Relaxed point defects in HfO2 (Pca21)

Each is one defect in a periodic cell, named by the atoms that it adds and removes. Nearby atoms may have rearranged, and its site needn't be the most stable one. Unless it was free, the lattice is the bulk crystal's, which may come from another functional.

Hf in place of one O atom (Hf33O63, charge -2), loosely relaxed in r2SCAN:
96
Lattice="10.4936 0 0 5.2468 -10.0611 0 5.2468 0 -10.1195" pbc="T T T"
Hf 15.908 -8.856 -10.097
Hf 15.895 -3.862 -10.107
Hf 10.663 -3.82 -10.114
Hf 8.03 -1.175 -10.086
Hf 13.288 -1.16 -10.05
O 14.541 -9.874 -8.857
O 11.867 -5.231 -8.869
O 17.133 -5.235 -8.893
O 9.179 -4.716 -8.905
O 6.665 -0.222 -8.855
O 19.813 -9.891 -8.827
O 14.508 -4.859 -8.834
O 11.94 -0.162 -8.829
O 8.451 -7.227 -8.491
O 11.264 -7.941 -8.411
O 13.844 -7.22 -8.357
O 16.459 -7.904 -8.311
O 5.978 -2.92 -8.261
O 11.204 -2.863 -8.294
O 8.568 -2.154 -8.273
O 13.817 -2.231 -8.274
Hf 10.247 -6.274 -7.948
Hf 12.965 -8.869 -7.579
Hf 15.613 -6.201 -7.627
Hf 7.734 -3.902 -7.568
Hf 5.049 -1.254 -7.584
Hf 10.325 -1.162 -7.6
Hf 18.263 -8.833 -7.503
Hf 12.874 -3.971 -7.49
O 6.532 -5.236 -6.361
O 6.477 -0.272 -6.354
O 9.037 -10.058 -6.333
O 14.334 -9.887 -6.341
O 9.244 -5.006 -6.302
O 14.445 -4.829 -6.299
O 11.7 -0.213 -6.317
O 9.62 -7.623 -6.233
O 15.106 -7.324 -5.952
O 9.757 -2.119 -5.807
O 12.487 -7.981 -5.719
O 7.178 -7.928 -5.712
O 7.231 -2.898 -5.739
O 12.402 -2.882 -5.746
O 4.571 -2.204 -5.71
Hf 11.076 -6.359 -5.382
Hf 10.638 -9.063 -5.105
Hf 15.935 -8.929 -5.071
Hf 5.491 -3.882 -5.05
Hf 8.039 -1.156 -5.062
Hf 8.144 -6.234 -4.963
Hf 13.267 -1.221 -5.024
Hf 13.722 -6.201 -4.901
Hf 10.62 -3.704 -4.932
O 9.238 -9.845 -3.786
O 14.479 -9.805 -3.806
O 6.652 -5.209 -3.787
O 11.932 -5.122 -3.818
O 6.606 -0.222 -3.793
O 11.868 -0.199 -3.793
O 9.144 -4.559 -3.664
O 14.55 -4.648 -3.691
O 11.188 -7.834 -3.422
O 5.923 -7.907 -3.249
O 5.957 -2.816 -3.223
O 3.305 -2.108 -3.185
O 8.547 -2.063 -3.207
O 8.498 -7.165 -3.143
O 13.814 -7.159 -3.064
O 11.212 -2.76 -3.143
Hf 10.238 -6.118 -2.609
Hf 7.667 -8.893 -2.516
Hf 12.883 -8.876 -2.542
Hf 5.107 -6.177 -2.522
Hf 7.66 -3.797 -2.494
Hf 12.939 -3.833 -2.511
Hf 5.05 -1.156 -2.507
Hf 10.27 -1.11 -2.5
O 9.053 -9.865 -1.253
O 6.468 -5.175 -1.257
O 11.69 -5.186 -1.297
O 3.848 -4.819 -1.264
O 1.197 -0.183 -1.265
O 6.428 -0.156 -1.26
O 14.288 -9.838 -1.247
O 9.068 -4.807 -1.214
O 12.353 -7.859 -0.796
O 7.146 -7.879 -0.745
O 4.569 -7.17 -0.673
O 9.771 -7.206 -0.727
O 1.919 -2.862 -0.654
O 7.149 -2.806 -0.677
O 4.543 -2.148 -0.697
O 9.794 -2.138 -0.672
Hf 13.239 -6.18 -0.098
Hf 5.416 -8.898 -0.012
Hf 8.063 -6.214 -0.009

Hf in place of one O atom (Hf33O63, charge -4), loosely relaxed in r2SCAN:
96
Lattice="10.4936 0 0 5.2468 -10.0611 0 5.2468 0 -10.1195" pbc="T T T"
Hf 15.873 -8.838 -10.114
Hf 15.869 -3.861 -10.099
Hf 10.671 -3.823 -10.081
Hf 8.026 -1.157 -10.085
Hf 13.304 -1.194 -10.012
O 14.569 -9.921 -8.878
O 11.849 -5.277 -8.882
O 17.139 -5.236 -8.893
O 14.526 -4.936 -8.874
O 9.195 -4.762 -8.906
O 6.673 -0.195 -8.867
O 19.798 -9.871 -8.826
O 11.924 -0.168 -8.843
O 13.899 -7.322 -8.519
O 11.214 -7.942 -8.394
O 8.481 -7.22 -8.416
O 16.475 -7.893 -8.35
O 5.927 -2.916 -8.274
O 11.167 -2.896 -8.279
O 8.543 -2.168 -8.284
O 13.807 -2.216 -8.3
Hf 10.279 -6.24 -7.835
Hf 18.214 -8.863 -7.563
Hf 12.956 -8.835 -7.58
Hf 15.618 -6.189 -7.647
Hf 7.699 -3.9 -7.591
Hf 4.987 -1.288 -7.569
Hf 10.315 -1.204 -7.599
Hf 12.756 -4.208 -7.251
O 14.326 -9.924 -6.377
O 6.543 -5.295 -6.37
O 14.562 -4.718 -6.352
O 6.438 -0.345 -6.363
O 9.027 -9.981 -6.328
O 9.065 -4.807 -6.343
O 11.695 -0.215 -6.329
O 9.761 -7.452 -6.073
O 15.043 -7.399 -6.056
O 7.186 -2.888 -5.753
O 9.744 -2.126 -5.791
O 12.454 -8.204 -5.713
O 7.207 -7.919 -5.743
O 12.348 -2.88 -5.701
O 4.529 -2.178 -5.677
Hf 11.482 -6.389 -5.325
Hf 10.631 -9.101 -5.111
Hf 15.961 -8.915 -5.082
Hf 8.02 -1.154 -5.095
Hf 8.229 -6.191 -5.022
Hf 5.506 -3.933 -5.036
Hf 10.533 -3.79 -4.964
Hf 13.264 -1.236 -5.03
Hf 13.943 -6.153 -4.866
O 9.238 -9.841 -3.777
O 14.477 -9.784 -3.831
O 6.696 -5.186 -3.767
O 6.594 -0.224 -3.791
O 11.868 -0.192 -3.806
O 11.899 -5.104 -3.728
O 9.117 -4.586 -3.667
O 14.501 -4.55 -3.657
O 11.21 -7.805 -3.421
O 5.948 -7.91 -3.255
O 8.561 -7.173 -3.232
O 5.945 -2.801 -3.202
O 3.258 -2.063 -3.151
O 8.528 -2.049 -3.22
O 11.165 -2.766 -3.135
O 13.857 -7.163 -3.041
Hf 10.264 -6.093 -2.608
Hf 7.672 -8.874 -2.54
Hf 12.879 -8.865 -2.546
Hf 5.14 -6.152 -2.535
Hf 7.646 -3.765 -2.49
Hf 12.911 -3.793 -2.477
Hf 5.038 -1.154 -2.499
Hf 10.258 -1.104 -2.52
O 9.032 -9.85 -1.251
O 14.282 -9.833 -1.253
O 11.683 -5.183 -1.257
O 6.48 -5.147 -1.252
O 3.838 -4.823 -1.254
O 1.193 -0.182 -1.28
O 6.391 -0.121 -1.274
O 9.072 -4.787 -1.234
O 7.136 -7.86 -0.784
O 12.369 -7.859 -0.777
O 9.778 -7.209 -0.822
O 7.133 -2.787 -0.679
O 4.533 -2.155 -0.696
O 9.788 -2.14 -0.697
O 4.573 -7.165 -0.642
O 1.906 -2.855 -0.622
Hf 13.27 -6.188 -0.079
Hf 5.418 -8.893 -0.013
Hf 8.072 -6.202 -0.035

Hf in place of one O atom (Hf33O63, charge +3, atomic moments summing to 0.8 μB), loosely relaxed in r2SCAN:
96
Lattice="10.4936 0 0 5.2468 -10.0611 0 5.2468 0 -10.1195" pbc="T T T"
Hf 8.074 -1.165 -10.064
Hf 13.299 -1.195 -10.089
O 19.97 -9.984 -8.885
O 11.872 -5.252 -8.865
O 9.185 -4.79 -8.893
O 14.522 -4.755 -8.871
O 14.671 -9.911 -8.794
O 17.14 -5.218 -8.842
O 11.956 -0.196 -8.82
O 12.041 -9.456 -8.744
O 13.873 -7.119 -8.466
O 16.433 -7.825 -8.369
O 6.001 -2.764 -8.415
O 8.745 -7.384 -8.309
O 11.159 -2.931 -8.31
O 13.767 -2.188 -8.268
O 8.531 -2.102 -8.256
Hf 15.564 -6.11 -7.643
Hf 10.303 -5.916 -7.56
Hf 12.925 -3.876 -7.577
Hf 7.66 -3.826 -7.589
Hf 17.976 -8.857 -7.531
Hf 10.498 -8.683 -7.518
Hf 10.359 -1.27 -7.528
Hf 13.477 -8.737 -7.438
Hf 4.991 -1.371 -7.434
O 9.008 -9.82 -6.334
O 6.406 -5.205 -6.326
O 11.69 -5.151 -6.282
O 14.295 -4.907 -6.326
O 9.012 -4.829 -6.311
O 6.356 -0.166 -6.27
O 11.657 -0.176 -6.269
O 14.38 -10.001 -6.208
O 12.249 -7.836 -6.044
O 14.846 -7.423 -6.042
O 9.781 -7.269 -5.88
O 17.528 -7.836 -5.787
O 7.058 -2.821 -5.827
O 12.356 -2.813 -5.794
O 9.732 -2.243 -5.763
O 4.44 -2.234 -5.708
Hf 8.052 -6.232 -5.062
Hf 13.233 -6.227 -5.077
Hf 15.872 -8.906 -4.969
Hf 5.405 -3.905 -5.012
Hf 10.656 -3.835 -4.989
Hf 8 -1.226 -5.016
Hf 13.234 -1.187 -5.003
Hf 10.643 -8.909 -4.818
O 6.672 -5.239 -3.807
O 11.922 -5.236 -3.784
O 9.278 -4.885 -3.8
O 14.518 -4.895 -3.815
O 9.274 -9.948 -3.736
O 14.525 -9.92 -3.739
O 6.668 -0.19 -3.735
O 11.896 -0.195 -3.742
O 8.665 -7.3 -3.356
O 13.884 -7.293 -3.409
O 5.973 -7.894 -3.25
O 8.583 -2.217 -3.265
O 11.301 -7.84 -3.233
O 5.949 -2.878 -3.242
O 11.202 -2.885 -3.218
O 3.324 -2.201 -3.227
Hf 7.727 -8.889 -2.51
Hf 12.995 -8.899 -2.495
Hf 5.081 -6.206 -2.548
Hf 10.337 -6.186 -2.522
Hf 7.698 -3.87 -2.523
Hf 12.961 -3.868 -2.509
Hf 5.078 -1.224 -2.469
Hf 10.32 -1.218 -2.499
O 14.336 -9.902 -1.255
O 6.449 -5.197 -1.288
O 11.726 -5.238 -1.254
O 3.843 -4.855 -1.28
O 9.097 -4.843 -1.293
O 9.082 -9.863 -1.21
O 1.252 -0.267 -1.191
O 6.464 -0.201 -1.24
O 7.115 -7.805 -0.844
O 4.478 -7.199 -0.821
O 9.767 -7.224 -0.793
O 12.422 -7.894 -0.718
O 1.943 -2.855 -0.706
O 7.134 -2.847 -0.717
O 4.498 -2.161 -0.677
O 9.753 -2.207 -0.741
Hf 5.408 -8.872 -0.216
Hf 8.037 -6.177 -0.067
Hf 10.678 -8.886 -0.033
Hf 13.282 -6.203 -0.007
Hf 5.41 -3.864 -0.028
Hf 10.684 -3.844 -0.039

Hf in place of one O atom (Hf33O63, charge +1, atomic moments summing to 0.8 μB), loosely relaxed in r2SCAN:
96
Lattice="10.4936 0 0 5.2468 -10.0611 0 5.2468 0 -10.1195" pbc="T T T"
Hf 18.545 -6.209 -10.11
Hf 13.284 -1.181 -10.102
Hf 7.997 -1.125 -10.051
O 11.905 -5.182 -8.864
O 9.212 -4.767 -8.902
O 14.534 -4.8 -8.866
O 11.946 -9.935 -8.808
O 14.61 -9.895 -8.825
O 19.8 -9.881 -8.848
O 17.153 -5.236 -8.843
O 11.902 -0.215 -8.843
O 16.443 -7.856 -8.356
O 13.856 -7.149 -8.409
O 5.99 -2.827 -8.385
O 8.694 -7.279 -8.297
O 11.174 -2.893 -8.305
O 13.798 -2.189 -8.31
O 8.537 -2.122 -8.256
Hf 18.062 -8.894 -7.58
Hf 15.577 -6.157 -7.622
Hf 10.343 -5.93 -7.598
Hf 12.956 -3.853 -7.575
Hf 7.672 -3.835 -7.592
Hf 10.333 -1.229 -7.559
Hf 13.277 -8.798 -7.499
Hf 10.507 -8.657 -7.504
Hf 5.033 -1.299 -7.502
O 9.018 -9.875 -6.31
O 6.437 -5.218 -6.326
O 11.72 -5.17 -6.292
O 14.326 -4.874 -6.33
O 9.048 -4.812 -6.317
O 6.407 -0.157 -6.28
O 11.669 -0.187 -6.305
O 14.359 -9.958 -6.243
O 14.922 -7.333 -5.944
O 9.791 -7.243 -5.859
O 12.33 -7.862 -5.821
O 17.592 -7.868 -5.801
O 7.102 -2.833 -5.806
O 12.385 -2.832 -5.787
O 4.487 -2.224 -5.757
O 9.764 -2.209 -5.753
Hf 8.067 -6.236 -5.081
Hf 13.265 -6.216 -5.064
Hf 15.891 -8.899 -5.026
Hf 5.417 -3.891 -5.036
Hf 10.663 -3.841 -5.011
Hf 8.014 -1.197 -5.031
Hf 13.262 -1.189 -5.027
Hf 10.661 -8.909 -4.84
O 14.532 -9.893 -3.759
O 6.681 -5.235 -3.809
O 11.916 -5.231 -3.78
O 9.283 -4.871 -3.8
O 14.535 -4.872 -3.812
O 11.896 -0.2 -3.789
O 9.266 -9.943 -3.732
O 6.675 -0.193 -3.736
O 5.969 -7.888 -3.273
O 8.64 -7.279 -3.335
O 13.856 -7.246 -3.332
O 8.575 -2.206 -3.263
O 11.256 -7.863 -3.167
O 5.943 -2.874 -3.243
O 11.196 -2.877 -3.228
O 3.327 -2.208 -3.241
Hf 5.078 -6.203 -2.553
Hf 7.708 -8.91 -2.538
Hf 12.982 -8.885 -2.492
Hf 10.32 -6.189 -2.51
Hf 7.695 -3.871 -2.532
Hf 12.949 -3.863 -2.503
Hf 5.065 -1.219 -2.463
Hf 10.314 -1.202 -2.518
O 14.316 -9.914 -1.259
O 6.439 -5.203 -1.278
O 11.707 -5.231 -1.252
O 9.067 -4.851 -1.281
O 3.835 -4.846 -1.282
O 1.242 -0.261 -1.267
O 9.06 -9.86 -1.219
O 6.448 -0.188 -1.244
O 7.133 -7.847 -0.821
O 4.486 -7.195 -0.822
O 9.766 -7.208 -0.75
O 12.427 -7.899 -0.69
O 1.927 -2.853 -0.705
O 7.134 -2.835 -0.738
O 4.498 -2.153 -0.681
O 9.763 -2.2 -0.734
Hf 5.417 -8.852 -0.179
Hf 10.66 -8.886 -0.02
Hf 8.013 -6.201 -0.025
Hf 10.675 -3.853 -0.021
Hf 5.409 -3.833 -0.03

Hf in place of one O atom (Hf33O63, charge +5, atomic moments summing to 0.8 μB), loosely relaxed in r2SCAN:
96
Lattice="10.4936 0 0 5.2468 -10.0611 0 5.2468 0 -10.1195" pbc="T T T"
Hf 10.603 -8.918 -10.096
Hf 7.975 -1.167 -10.094
Hf 13.225 -1.16 -10.077
Hf 15.86 -8.975 -10.047
Hf 13.141 -6.168 -10.033
Hf 10.559 -3.793 -10.036
O 19.721 -9.904 -8.857
O 17.007 -5.227 -8.913
O 14.405 -4.806 -8.891
O 6.601 -0.178 -8.857
O 11.841 -0.183 -8.869
O 14.454 -9.854 -8.84
O 11.784 -5.228 -8.779
O 9.112 -4.799 -8.72
O 11.198 -7.899 -8.394
O 16.438 -7.889 -8.364
O 8.478 -7.253 -8.432
O 5.867 -2.863 -8.371
O 8.537 -2.167 -8.351
O 11.188 -2.803 -8.348
O 13.756 -2.193 -8.284
O 13.738 -7.156 -8.248
Hf 10.193 -6.301 -7.827
Hf 15.536 -6.194 -7.656
Hf 7.506 -3.782 -7.695
Hf 12.93 -8.869 -7.583
Hf 18.145 -8.908 -7.599
Hf 5.01 -1.199 -7.607
Hf 10.266 -1.17 -7.622
Hf 12.835 -3.823 -7.518
O 10.971 -4.911 -6.433
O 11.679 -0.267 -6.352
O 6.461 -0.25 -6.36
O 9.07 -9.923 -6.347
O 14.281 -9.863 -6.313
O 6.594 -5.268 -6.303
O 14.393 -4.81 -6.297
O 9.615 -7.259 -5.954
O 15.137 -7.315 -5.929
O 7.194 -2.873 -5.878
O 9.709 -2.155 -5.907
O 17.657 -8.037 -5.827
O 12.29 -7.81 -5.808
O 4.558 -2.173 -5.767
O 12.356 -2.855 -5.733
Hf 10.6 -9.135 -5.137
Hf 15.921 -8.994 -5.114
Hf 8.022 -1.179 -5.1
Hf 13.29 -1.205 -5.054
Hf 11.112 -6.291 -4.972
Hf 5.529 -3.81 -5.026
Hf 13.843 -6.197 -4.886
Hf 7.779 -6.497 -4.728
Hf 10.587 -3.461 -4.748
O 9.543 -5.16 -4.136
O 12.235 -4.967 -3.925
O 9.271 -9.888 -3.793
O 14.497 -9.915 -3.786
O 11.87 -0.173 -3.788
O 6.646 -0.13 -3.832
O 6.827 -5.086 -3.67
O 14.814 -4.848 -3.631
O 6.162 -7.658 -3.542
O 11.186 -7.74 -3.473
O 8.823 -2.419 -3.503
O 6.091 -2.703 -3.317
O 3.393 -2.182 -3.288
O 13.986 -7.28 -3.156
O 8.665 -7.303 -3.089
O 11.325 -2.731 -3.062
Hf 12.92 -8.896 -2.553
Hf 7.658 -8.947 -2.488
Hf 5.055 -1.169 -2.503
Hf 10.282 -1.107 -2.473
Hf 13.059 -3.792 -2.437
Hf 7.676 -3.733 -2.396
Hf 5.205 -6.268 -2.319
Hf 10.326 -6.483 -2.057
O 9.041 -9.856 -1.252
O 14.258 -9.835 -1.258
O 11.656 -5.131 -1.334
O 9.041 -4.944 -1.34
O 1.162 -0.168 -1.25
O 6.448 -0.14 -1.278
O 3.799 -4.865 -1.154
O 6.408 -5.103 -1.15
O 12.063 -7.673 -1.01
O 6.938 -7.752 -0.903
O 4.456 -2.181 -0.776
O 9.628 -2.208 -0.809
O 7.045 -2.78 -0.719
O 4.419 -7.213 -0.624
O 1.865 -2.856 -0.63
O 9.584 -7.288 -0.455
Hf 10.566 -3.844 -0.054
Hf 13.159 -6.189 -0.028

Hf in place of one O atom (Hf33O63, charge -1, atomic moments summing to 0.7 μB), loosely relaxed in r2SCAN:
96
Lattice="10.4936 0 0 5.2468 -10.0611 0 5.2468 0 -10.1195" pbc="T T T"
Hf 10.659 -8.891 -10.117
Hf 15.93 -8.877 -10.09
Hf 13.274 -6.196 -10.076
Hf 8.036 -1.158 -10.094
Hf 15.904 -3.825 -10.047
Hf 13.273 -1.196 -10.041
O 14.533 -9.849 -8.865
O 14.534 -4.885 -8.861
O 9.228 -4.732 -8.896
O 6.662 -0.195 -8.859
O 19.81 -9.889 -8.838
O 11.858 -5.226 -8.814
O 17.168 -5.22 -8.835
O 11.954 -0.105 -8.844
O 8.52 -7.223 -8.496
O 11.239 -7.892 -8.404
O 11.234 -2.742 -8.43
O 16.467 -7.866 -8.321
O 13.819 -7.211 -8.306
O 5.975 -2.9 -8.254
O 8.562 -2.152 -8.303
O 13.818 -2.221 -8.288
Hf 10.261 -6.222 -7.805
Hf 12.912 -8.858 -7.581
Hf 15.582 -6.192 -7.607
Hf 7.747 -3.886 -7.557
Hf 5.036 -1.242 -7.588
Hf 10.321 -1.131 -7.638
Hf 18.259 -8.819 -7.524
Hf 12.804 -3.922 -7.434
O 6.476 -0.258 -6.355
O 9.031 -10.032 -6.345
O 14.3 -9.829 -6.327
O 6.46 -5.232 -6.321
O 9.108 -5.041 -6.317
O 14.388 -4.801 -6.303
O 11.679 -0.23 -6.319
O 9.528 -7.602 -6.184
O 15.051 -7.258 -5.852
O 9.728 -2.116 -5.908
O 12.324 -7.87 -5.779
O 17.574 -7.946 -5.772
O 7.221 -2.898 -5.751
O 12.414 -2.869 -5.692
O 4.573 -2.188 -5.728
Hf 10.634 -9.048 -5.116
Hf 15.887 -8.933 -5.076
Hf 10.767 -6.251 -5.11
Hf 8.035 -1.161 -5.091
Hf 7.972 -6.286 -5.041
Hf 13.503 -6.171 -5.006
Hf 5.465 -3.851 -5.05
Hf 13.282 -1.18 -5.022
Hf 10.639 -3.558 -4.885
O 9.266 -9.88 -3.79
O 14.489 -9.878 -3.789
O 6.709 -5.213 -3.767
O 9.403 -4.91 -3.789
O 6.647 -0.221 -3.789
O 11.886 -0.194 -3.783
O 12.02 -5.122 -3.737
O 14.638 -4.822 -3.746
O 11.189 -7.806 -3.404
O 8.691 -2.259 -3.365
O 5.96 -7.88 -3.285
O 8.611 -7.24 -3.263
O 13.865 -7.215 -3.201
O 6.004 -2.84 -3.232
O 3.364 -2.17 -3.231
O 11.271 -2.763 -3.078
Hf 7.697 -8.879 -2.525
Hf 12.909 -8.872 -2.548
Hf 5.125 -6.218 -2.49
Hf 7.729 -3.86 -2.54
Hf 12.985 -3.819 -2.473
Hf 5.082 -1.173 -2.514
Hf 10.294 -1.114 -2.475
Hf 10.347 -6.181 -2.359
O 9.071 -9.865 -1.266
O 14.275 -9.858 -1.253
O 3.862 -4.836 -1.268
O 1.199 -0.172 -1.257
O 6.439 -0.16 -1.257
O 6.477 -5.199 -1.237
O 11.709 -5.154 -1.202
O 9.07 -4.834 -1.243
O 7.149 -7.858 -0.762
O 12.33 -7.801 -0.843
O 7.182 -2.826 -0.785
O 4.541 -7.199 -0.723
O 9.743 -7.22 -0.669
O 4.539 -2.162 -0.735
O 9.789 -2.145 -0.683
O 1.936 -2.848 -0.639
Hf 13.268 -6.169 -0.052
Hf 5.438 -3.806 -0.011

Hf in place of one O atom (Hf33O63, charge -3, atomic moments summing to 0.8 μB), loosely relaxed in r2SCAN:
96
Lattice="10.4936 0 0 5.2468 -10.0611 0 5.2468 0 -10.1195" pbc="T T T"
Hf 15.869 -3.866 -10.108
Hf 10.664 -3.821 -10.087
Hf 8.026 -1.163 -10.106
Hf 13.294 -1.178 -10.04
O 14.55 -9.905 -8.88
O 17.13 -5.24 -8.898
O 14.508 -4.908 -8.862
O 9.194 -4.766 -8.902
O 6.659 -0.205 -8.881
O 19.788 -9.889 -8.827
O 11.854 -5.266 -8.832
O 11.917 -0.175 -8.847
O 11.207 -7.924 -8.368
O 13.854 -7.28 -8.429
O 8.485 -7.22 -8.409
O 16.463 -7.898 -8.345
O 5.921 -2.919 -8.281
O 11.172 -2.886 -8.284
O 8.542 -2.166 -8.294
O 13.78 -2.238 -8.28
Hf 10.244 -6.218 -7.802
Hf 12.952 -8.9 -7.624
Hf 18.204 -8.867 -7.558
Hf 15.618 -6.191 -7.641
Hf 7.686 -3.896 -7.595
Hf 4.985 -1.297 -7.573
Hf 10.308 -1.195 -7.602
Hf 12.83 -4.085 -7.356
O 14.322 -9.917 -6.371
O 6.547 -5.301 -6.362
O 9.064 -4.814 -6.35
O 14.565 -4.71 -6.359
O 6.442 -0.375 -6.375
O 9.025 -9.99 -6.335
O 11.691 -0.217 -6.331
O 9.748 -7.457 -6.041
O 15.062 -7.376 -6.018
O 12.416 -8.198 -5.793
O 7.192 -2.896 -5.756
O 9.745 -2.13 -5.799
O 7.209 -7.924 -5.742
O 12.354 -2.89 -5.725
O 4.528 -2.18 -5.676
Hf 11.497 -6.421 -5.309
Hf 10.625 -9.122 -5.133
Hf 15.961 -8.917 -5.076
Hf 8.024 -1.167 -5.088
Hf 8.217 -6.197 -5.014
Hf 5.513 -3.926 -5.03
Hf 10.532 -3.802 -4.997
Hf 13.257 -1.239 -5.029
Hf 13.96 -6.133 -4.852
O 9.239 -9.843 -3.785
O 14.482 -9.789 -3.826
O 6.698 -5.187 -3.756
O 11.909 -5.098 -3.759
O 6.601 -0.212 -3.806
O 11.871 -0.189 -3.805
O 9.129 -4.588 -3.669
O 14.511 -4.533 -3.644
O 11.219 -7.805 -3.43
O 5.953 -7.902 -3.249
O 8.564 -7.171 -3.218
O 5.958 -2.796 -3.202
O 11.169 -2.766 -3.172
O 3.258 -2.059 -3.151
O 8.531 -2.053 -3.216
O 13.865 -7.155 -3.036
Hf 12.892 -8.863 -2.554
Hf 10.263 -6.1 -2.599
Hf 7.672 -8.874 -2.536
Hf 5.145 -6.15 -2.518
Hf 7.655 -3.771 -2.483
Hf 12.913 -3.792 -2.483
Hf 5.042 -1.155 -2.509
Hf 10.268 -1.111 -2.521
O 9.05 -9.849 -1.257
O 14.287 -9.83 -1.252
O 11.689 -5.189 -1.27
O 1.196 -0.179 -1.279
O 6.417 -0.141 -1.279
O 6.484 -5.156 -1.225
O 3.838 -4.818 -1.247
O 9.072 -4.798 -1.226
O 7.142 -7.871 -0.76
O 12.367 -7.864 -0.78
O 9.773 -7.205 -0.775
O 7.136 -2.796 -0.667
O 4.533 -2.155 -0.701
O 9.781 -2.143 -0.694
O 4.571 -7.163 -0.636
O 1.897 -2.854 -0.637
Hf 13.267 -6.191 -0.081
Hf 5.412 -8.886 -0.001
Hf 10.642 -8.852 -0.001
Hf 8.06 -6.209 -0.01

Hf in place of one O atom (Hf33O63, charge -5, atomic moments summing to 0.8 μB), loosely relaxed in r2SCAN:
96
Lattice="10.4936 0 0 5.2468 -10.0611 0 5.2468 0 -10.1195" pbc="T T T"
Hf 15.881 -8.827 -10.108
Hf 15.872 -3.862 -10.102
Hf 10.678 -3.828 -10.084
Hf 8.025 -1.148 -10.078
Hf 13.291 -1.191 -10.013
O 14.571 -9.912 -8.881
O 11.866 -5.263 -8.901
O 17.136 -5.232 -8.893
O 14.533 -4.933 -8.888
O 9.192 -4.736 -8.906
O 6.671 -0.178 -8.861
O 19.797 -9.867 -8.825
O 11.935 -0.15 -8.835
O 13.913 -7.32 -8.534
O 11.211 -7.914 -8.396
O 8.498 -7.204 -8.413
O 16.487 -7.883 -8.348
O 5.92 -2.905 -8.285
O 11.166 -2.859 -8.314
O 8.529 -2.153 -8.284
O 13.801 -2.209 -8.3
Hf 10.298 -6.184 -7.757
Hf 12.939 -8.803 -7.571
Hf 18.226 -8.844 -7.557
Hf 15.618 -6.179 -7.648
Hf 7.688 -3.894 -7.598
Hf 4.982 -1.285 -7.567
Hf 10.312 -1.192 -7.602
Hf 12.757 -4.191 -7.261
O 14.322 -9.922 -6.379
O 6.554 -5.309 -6.37
O 9.045 -4.787 -6.353
O 14.577 -4.722 -6.372
O 6.438 -0.375 -6.356
O 9.019 -9.995 -6.327
O 11.693 -0.219 -6.323
O 9.757 -7.489 -6.075
O 15.034 -7.412 -6.069
O 7.181 -2.894 -5.754
O 9.732 -2.136 -5.81
O 12.443 -8.249 -5.687
O 7.204 -7.922 -5.737
O 12.346 -2.884 -5.696
O 4.522 -2.19 -5.677
Hf 11.504 -6.429 -5.298
Hf 10.622 -9.119 -5.102
Hf 15.957 -8.921 -5.086
Hf 8.02 -1.157 -5.1
Hf 8.252 -6.194 -5.026
Hf 5.504 -3.942 -5.04
Hf 10.547 -3.823 -5.006
Hf 13.258 -1.246 -5.024
Hf 13.96 -6.151 -4.876
O 9.226 -9.844 -3.766
O 14.478 -9.79 -3.832
O 6.699 -5.189 -3.772
O 6.592 -0.24 -3.778
O 11.858 -0.2 -3.798
O 11.889 -5.116 -3.714
O 9.118 -4.593 -3.684
O 14.481 -4.537 -3.667
O 11.207 -7.83 -3.382
O 5.944 -7.914 -3.257
O 8.554 -7.177 -3.227
O 5.939 -2.809 -3.198
O 8.529 -2.054 -3.222
O 13.857 -7.16 -3.052
O 11.161 -2.773 -3.141
O 3.256 -2.061 -3.136
Hf 10.266 -6.099 -2.609
Hf 7.668 -8.876 -2.54
Hf 12.881 -8.863 -2.543
Hf 5.138 -6.151 -2.546
Hf 7.65 -3.771 -2.501
Hf 12.901 -3.796 -2.474
Hf 5.038 -1.157 -2.491
Hf 10.258 -1.112 -2.52
O 14.281 -9.84 -1.251
O 6.483 -5.153 -1.266
O 3.846 -4.819 -1.258
O 1.189 -0.178 -1.272
O 6.395 -0.13 -1.259
O 9.033 -9.847 -1.248
O 11.692 -5.187 -1.248
O 9.075 -4.786 -1.243
O 7.139 -7.859 -0.785
O 12.383 -7.859 -0.767
O 9.784 -7.208 -0.825
O 4.57 -7.173 -0.674
O 7.139 -2.79 -0.691
O 4.531 -2.154 -0.692
O 9.785 -2.141 -0.694
O 1.904 -2.846 -0.625
Hf 13.291 -6.184 -0.064
Hf 5.416 -8.875 -0.001
Hf 8.065 -6.195 -0.035
